Relaxed crystal structures

Ca2Pd5O12 (P-1), relaxed in r2SCAN:
{"group": "P-1", "cell": {"a": 7.983, "b": 6.09, "c": 6.34, "alpha": 61.47, "beta": 113.13, "gamma": 100.94}, "sites": [["Ca", "2i", 0.1146, 0.8074, 0.4433], ["Pd", "1c", 0, 0.5, 0], ["Pd", "2i", 0.333, 0.3303, 0.0024], ["Pd", "2i", 0.3325, 0.8341, 0.0019], ["O", "2i", 0.2887, 0.9738, 0.1981], ["O", "2i", 0.2695, 0.4721, 0.192], ["O", "2i", 0.9293, 0.1519, 0.2141], ["O", "2i", 0.9282, 0.5981, 0.2149], ["O", "2i", 0.6067, 0.3037, 0.1953], ["O", "2i", 0.607, 0.8071, 0.1922]]}

CaPd2O5 (P-1), relaxed in r2SCAN:
{"group": "P-1", "cell": {"a": 5.192, "b": 8.02, "c": 6.398, "alpha": 68.35, "beta": 107.15, "gamma": 70.94}, "sites": [["Ca", "2i", 0.2495, 0.8118, 0.4399], ["Pd", "2i", 0.4014, 0.198, -0.0016], ["Pd", "2i", 0.8069, 0.3949, 0.0081], ["O", "2i", 0.4879, 0.9165, 0.2079], ["O", "2i", 0.8319, 0.1326, 0.2201], ["O", "2i", 0.0457, 0.6997, 0.1972], ["O", "2i", 0.2542, 0.3181, 0.1997], ["O", "2i", 0.6356, 0.5171, 0.1991]]}

Ca2Pd5O12 (P-1), relaxed in r2SCAN:
{"group": "P-1", "cell": {"a": 5.204, "b": 9.096, "c": 6.402, "alpha": 60.33, "beta": 106.28, "gamma": 89.93}, "sites": [["Ca", "2i", 0.1465, 0.8409, 0.4358], ["Pd", "2i", 0.5034, 0.1626, 0.0052], ["Pd", "2i", 0.0047, 0.3303, 0.0058], ["Pd", "1e", 0.5, 0.5, 0], ["O", "2i", 0.4421, 0.9264, 0.2069], ["O", "2i", 0.8985, 0.1116, 0.2229], ["O", "2i", 0.8863, 0.7549, 0.1891], ["O", "2i", 0.4116, 0.2653, 0.2029], ["O", "2i", 0.3917, 0.6016, 0.1858], ["O", "2i", 0.8962, 0.4312, 0.1988]]}

Ca2Pd5O12 (P-1), relaxed in r2SCAN:
{"group": "P-1", "cell": {"a": 8.022, "b": 6.028, "c": 6.462, "alpha": 88.76, "beta": 55.26, "gamma": 101.16}, "sites": [["Ca", "2i", 0.7854, 0.9394, 0.4364], ["Pd", "1c", 0, 0.5, 0], ["Pd", "2i", 0.3314, 0.3306, -0.0011], ["Pd", "2i", 0.3272, 0.8307, 0.0094], ["O", "2i", 0.1453, 0.032, 0.2246], ["O", "2i", 0.1267, 0.5199, 0.1965], ["O", "2i", 0.779, 0.2087, 0.1967], ["O", "2i", 0.7894, 0.6805, 0.1922], ["O", "2i", 0.4652, 0.3569, 0.1944], ["O", "2i", 0.4667, 0.8682, 0.1971]]}

CaPd2O5 (Cmcm), relaxed in r2SCAN:
{"group": "Cmcm", "cell": {"a": 3.063, "b": 9.994, "c": 12.13}, "sites": [["Ca", "4c", 0, 0.5364, 0.25], ["Pd", "8f", 0, 0.2925, 0.1017], ["O", "4c", 0, 0.2116, 0.25], ["O", "8f", 0, 0.9167, 0.1317], ["O", "8f", 0, 0.6679, 0.0635]]}

CaPd2O5 (P-1), relaxed in r2SCAN:
{"group": "P-1", "cell": {"a": 13.129, "b": 6.103, "c": 6.331, "alpha": 61.27, "beta": 110.81, "gamma": 96.63}, "sites": [["Ca", "2i", 0.8648, 0.7443, 0.4437], ["Ca", "2i", 0.2671, 0.8461, 0.4415], ["Pd", "2i", 0, 0.2462, 0.0001], ["Pd", "2i", 0.1992, 0.551, -0.0029], ["Pd", "2i", 0.3998, 0.3469, 0.0023], ["Pd", "2i", 0.3993, 0.851, 0.0012], ["O", "2i", 0.9785, 0.8907, 0.2084], ["O", "2i", 0.9641, 0.3918, 0.1994], ["O", "2i", 0.7572, 0.1076, 0.2157], ["O", "2i", 0.7565, 0.5553, 0.216], ["O", "2i", 0.373, 0.9945, 0.1977], ["O", "2i", 0.3597, 0.4949, 0.1907], ["O", "2i", 0.1584, 0.2091, 0.2139], ["O", "2i", 0.1583, 0.656, 0.214], ["O", "2i", 0.5638, 0.2928, 0.1957], ["O", "2i", 0.5636, 0.7959, 0.1919]]}

CaPd2O5 (Pbam), relaxed in r2SCAN:
{"group": "Pbam", "cell": {"a": 6.932, "b": 8.713, "c": 6.068}, "sites": [["Ca", "4g", 0.111, 0.1696, 0], ["Pd", "4f", 0, 0.5, 0.248], ["Pd", "4h", 0.421, 0.3418, 0.5], ["O", "4e", 0, 0, 0.2824], ["O", "4g", 0.1681, 0.4368, 0], ["O", "4h", 0.1471, 0.3997, 0.5], ["O", "8i", 0.3701, 0.2041, 0.2444]]}
